Relaxed structures: P63/mmc C(0001) on Fm-3m NaCl(100)

15 cells of C(0001) on 5 of NaCl(100), with [25-70] along [01-3]; the film is strained by +1.1% and −2.7% in the plane and +0.2% along its normal. The learned potential PET-MAD placed the film on the substrate, for up to three pairs of terminations. DFT then relaxed up to 6 Å on each side of the interface, with the rest of the substrate held and the rest of the film rigid, and the same atoms of each slab alone.

The interface (C120Cl35Na35), relaxed in r2SCAN+rVV10:
190
Lattice="3.9255 7.8509 0 -7.8509 3.9255 0 0 0 44.8" pbc="T T F"
Cl -1.96 1.96 7.099
Cl -5.885 5.886 7.099
Cl -1.96 5.886 7.099
Cl 1.966 5.886 7.099
Cl -1.96 9.811 7.099
Na -7.848 3.925 7.205
Na -3.922 3.925 7.205
Na 0.003 3.924 7.205
Na -3.922 7.85 7.205
Na 0.003 7.85 7.205
Na -1.952 1.968 9.913
Cl -7.848 3.925 9.944
Cl -3.923 3.925 9.944
Cl 0.002 3.925 9.944
Na -5.877 5.893 9.913
Na -1.952 5.893 9.913
Na 1.974 5.893 9.913
Cl -3.923 7.85 9.944
Cl 0.003 7.85 9.944
Na -1.952 9.819 9.913
Na 0 0 12.711
Cl -1.963 1.963 12.711
Na -3.926 3.925 12.711
Na 0 3.925 12.711
Cl -5.888 5.888 12.711
Cl -1.963 5.888 12.711
Cl 1.963 5.888 12.711
Na -3.925 7.851 12.711
Na 0 7.851 12.711
Cl -1.963 9.814 12.711
Cl 0 0 15.487
Na -1.963 1.963 15.487
Cl -3.926 3.925 15.487
Cl 0 3.925 15.487
Na -5.888 5.888 15.487
Na -1.963 5.888 15.487
Na 1.963 5.888 15.487
Cl -3.925 7.851 15.487
Cl 0 7.851 15.487
Na -1.963 9.814 15.487
Na 0 0 18.262
Cl -1.963 1.963 18.262
Na -3.926 3.925 18.262
Na 0 3.925 18.262
Cl -5.888 5.888 18.262
Cl -1.963 5.888 18.262
Cl 1.963 5.888 18.262
Na -3.925 7.851 18.262
Na 0 7.851 18.262
Cl -1.963 9.814 18.262
Cl -0.003 0.004 21.052
Na -1.966 1.966 21.072
Cl -3.928 3.929 21.053
Cl -0.003 3.929 21.052
Na -5.891 5.892 21.072
Na -1.966 5.892 21.072
Na 1.959 5.892 21.071
Cl -3.928 7.855 21.052
Cl -0.004 7.854 21.052
Na -1.966 9.817 21.072
Na -0.005 0.006 23.81
Na -3.93 3.932 23.814
Na -0.005 3.93 23.811
Na -3.93 7.858 23.811
Na -0.006 7.856 23.813
Cl -1.969 1.969 23.879
Cl -5.892 5.893 23.879
Cl -1.968 5.894 23.881
Cl 1.957 5.894 23.878
Cl -1.968 9.82 23.881
C -0.089 0.806 27.297
C -2.445 1.328 27.3
C -1.124 1.769 27.3
C -3.48 2.292 27.294
C -0.875 3.16 27.296
C 0.447 3.599 27.295
C -3.23 3.684 27.284
C -1.908 4.125 27.293
C -5.585 4.209 27.296
C -4.263 4.649 27.284
C 0.695 4.992 27.297
C -6.619 5.172 27.298
C 2.015 5.434 27.303
C -1.661 5.517 27.301
C -4.015 6.041 27.29
C -0.341 5.955 27.294
C -2.694 6.48 27.295
C -6.37 6.562 27.299
C 2.266 6.823 27.301
C -5.05 7.005 27.296
C -0.091 7.346 27.288
C 3.586 7.264 27.295
C 1.232 7.787 27.295
C -2.443 7.871 27.29
C -1.122 8.313 27.288
C -4.801 8.398 27.298
C -3.478 8.836 27.289
C -0.875 9.704 27.294
C -3.229 10.228 27.293
C -1.909 10.669 27.297
C -0.037 0.882 30.621
C -2.393 1.405 30.62
C 0.211 2.275 30.622
C -2.144 2.797 30.62
C -0.825 3.237 30.618
C -4.499 3.321 30.619
C -6.853 3.844 30.618
C -3.179 3.76 30.619
C 1.782 4.107 30.619
C -5.533 4.285 30.618
C -0.574 4.629 30.62
C 0.746 5.069 30.62
C -2.931 5.152 30.619
C -1.61 5.593 30.622
C -5.284 5.678 30.621
C -3.965 6.116 30.619
C 0.996 6.461 30.622
C -6.32 6.64 30.622
C 2.317 6.9 30.62
C -1.359 6.985 30.618
C -0.039 7.424 30.619
C -3.714 7.508 30.62
C -2.395 7.947 30.617
C 2.568 8.293 30.622
C -4.749 8.472 30.621
C 0.212 8.815 30.619
C -2.144 9.339 30.621
C -0.823 9.779 30.621
C -4.498 9.864 30.62
C -3.178 10.303 30.62
C -0.144 0.826 33.922
C -2.5 1.349 33.922
C -1.184 1.788 33.921
C -3.539 2.311 33.921
C -0.93 3.181 33.922
C 0.386 3.619 33.921
C -3.285 3.704 33.922
C -1.969 4.143 33.921
C -5.64 4.228 33.922
C -4.324 4.666 33.921
C 0.641 5.013 33.922
C -6.68 5.19 33.921
C -1.715 5.536 33.922
C 1.957 5.451 33.921
C -0.399 5.975 33.921
C -4.07 6.059 33.922
C -2.754 6.498 33.921
C -6.425 6.583 33.922
C 2.211 6.845 33.922
C -5.109 7.022 33.921
C 3.527 7.283 33.921
C -0.144 7.368 33.922
C 1.171 7.807 33.921
C -2.5 7.891 33.922
C -1.184 8.33 33.921
C -4.855 8.415 33.922
C -3.539 8.854 33.921
C -0.93 9.723 33.922
C -3.285 10.247 33.922
C -1.969 10.685 33.921
C -0.209 0.796 37.459
C -2.565 1.319 37.459
C 0.045 2.189 37.458
C -2.311 2.713 37.458
C -4.666 3.236 37.458
C -0.994 3.151 37.459
C -3.35 3.674 37.459
C -7.021 3.76 37.458
C 1.615 4.021 37.458
C -5.705 4.198 37.459
C -0.74 4.545 37.458
C 0.576 4.983 37.459
C -3.096 5.068 37.458
C -1.78 5.506 37.459
C -5.451 5.591 37.458
C -4.135 6.03 37.459
C 0.83 6.377 37.458
C -6.49 6.553 37.459
C 2.146 6.815 37.459
C -1.526 6.9 37.458
C -0.209 7.338 37.459
C -3.881 7.423 37.458
C -2.565 7.861 37.459
C 2.4 8.208 37.458
C -4.92 8.385 37.459
C 0.045 8.732 37.458
C -2.311 9.255 37.458
C -0.994 9.693 37.459
C -4.666 9.779 37.458
C -3.35 10.217 37.459

The strained slab of P63/mmc C(0001) alone (C120), relaxed in r2SCAN+rVV10:
120
Lattice="3.9255 7.8509 0 -7.8509 3.9255 0 0 0 24" pbc="T T F"
C -0.058 0.849 7.054
C -2.415 1.373 7.056
C -1.094 1.812 7.054
C -3.45 2.336 7.055
C -0.842 3.204 7.056
C 0.479 3.645 7.055
C -3.199 3.728 7.056
C -1.877 4.168 7.053
C -5.556 4.252 7.056
C -4.234 4.691 7.053
C 0.727 5.037 7.055
C -6.589 5.216 7.056
C 2.047 5.476 7.055
C -1.628 5.559 7.055
C -0.308 6 7.056
C -3.984 6.083 7.055
C -2.663 6.522 7.057
C -6.34 6.606 7.055
C 2.296 6.867 7.056
C -5.019 7.045 7.057
C 3.616 7.307 7.056
C -0.059 7.392 7.053
C 1.262 7.832 7.055
C -2.416 7.913 7.054
C -4.771 8.437 7.054
C -1.096 8.355 7.055
C -3.45 8.876 7.055
C -0.845 9.747 7.056
C -3.201 10.268 7.054
C -1.88 10.711 7.055
C 0.072 0.911 10.39
C -2.282 1.432 10.392
C 0.324 2.302 10.391
C -2.035 2.824 10.391
C -4.39 3.344 10.39
C -0.715 3.263 10.393
C -3.071 3.786 10.391
C -6.745 3.872 10.393
C 1.892 4.132 10.392
C -5.424 4.308 10.393
C -0.464 4.656 10.391
C 0.856 5.093 10.392
C -2.823 5.179 10.392
C -1.502 5.617 10.39
C -5.174 5.7 10.391
C -3.856 6.144 10.392
C 1.108 6.486 10.389
C -6.208 6.666 10.391
C 2.427 6.928 10.391
C -1.248 7.01 10.393
C 0.071 7.45 10.392
C -3.603 7.536 10.39
C -2.283 7.973 10.392
C 2.679 8.32 10.392
C -4.64 8.499 10.392
C 0.326 8.841 10.393
C -2.032 9.365 10.39
C -0.712 9.803 10.39
C -4.388 9.892 10.392
C -3.068 10.329 10.392
C -0.011 0.876 13.73
C -2.366 1.399 13.73
C -1.05 1.838 13.73
C -3.405 2.361 13.73
C -5.761 2.885 13.73
C -0.796 3.231 13.73
C 0.52 3.67 13.73
C -3.151 3.755 13.73
C -1.835 4.193 13.73
C -5.506 4.278 13.73
C -4.19 4.717 13.73
C 0.775 5.063 13.73
C -6.546 5.24 13.73
C 2.09 5.502 13.73
C -1.581 5.587 13.73
C -0.265 6.025 13.73
C -3.936 6.11 13.73
C -2.62 6.549 13.73
C -6.291 6.633 13.73
C 2.345 6.895 13.73
C -4.975 7.072 13.73
C 3.661 7.334 13.73
C -0.011 7.418 13.73
C -2.366 7.942 13.73
C 1.305 7.857 13.73
C -1.05 8.381 13.73
C -4.721 8.465 13.73
C -3.405 8.904 13.73
C -0.796 9.774 13.73
C -3.151 10.297 13.73
C -0.075 0.846 17.267
C -2.431 1.37 17.267
C 0.179 2.24 17.267
C -2.177 2.763 17.267
C -0.86 3.201 17.267
C -4.532 3.287 17.267
C -3.216 3.725 17.267
C -6.887 3.81 17.267
C 1.749 4.072 17.267
C -5.571 4.248 17.267
C -0.606 4.595 17.267
C 0.71 5.033 17.267
C -2.962 5.119 17.267
C -5.317 5.642 17.267
C -1.646 5.557 17.267
C -4.001 6.08 17.267
C 0.964 6.427 17.267
C -6.356 6.604 17.267
C 2.28 6.865 17.267
C -1.392 6.95 17.267
C -0.075 7.389 17.267
C -3.747 7.474 17.267
C -2.431 7.912 17.267
C 2.534 8.259 17.267
C -4.786 8.435 17.267
C 0.179 8.782 17.267
C -2.177 9.306 17.267
C -0.861 9.744 17.267
C -4.532 9.829 17.267
C -3.216 10.267 17.267
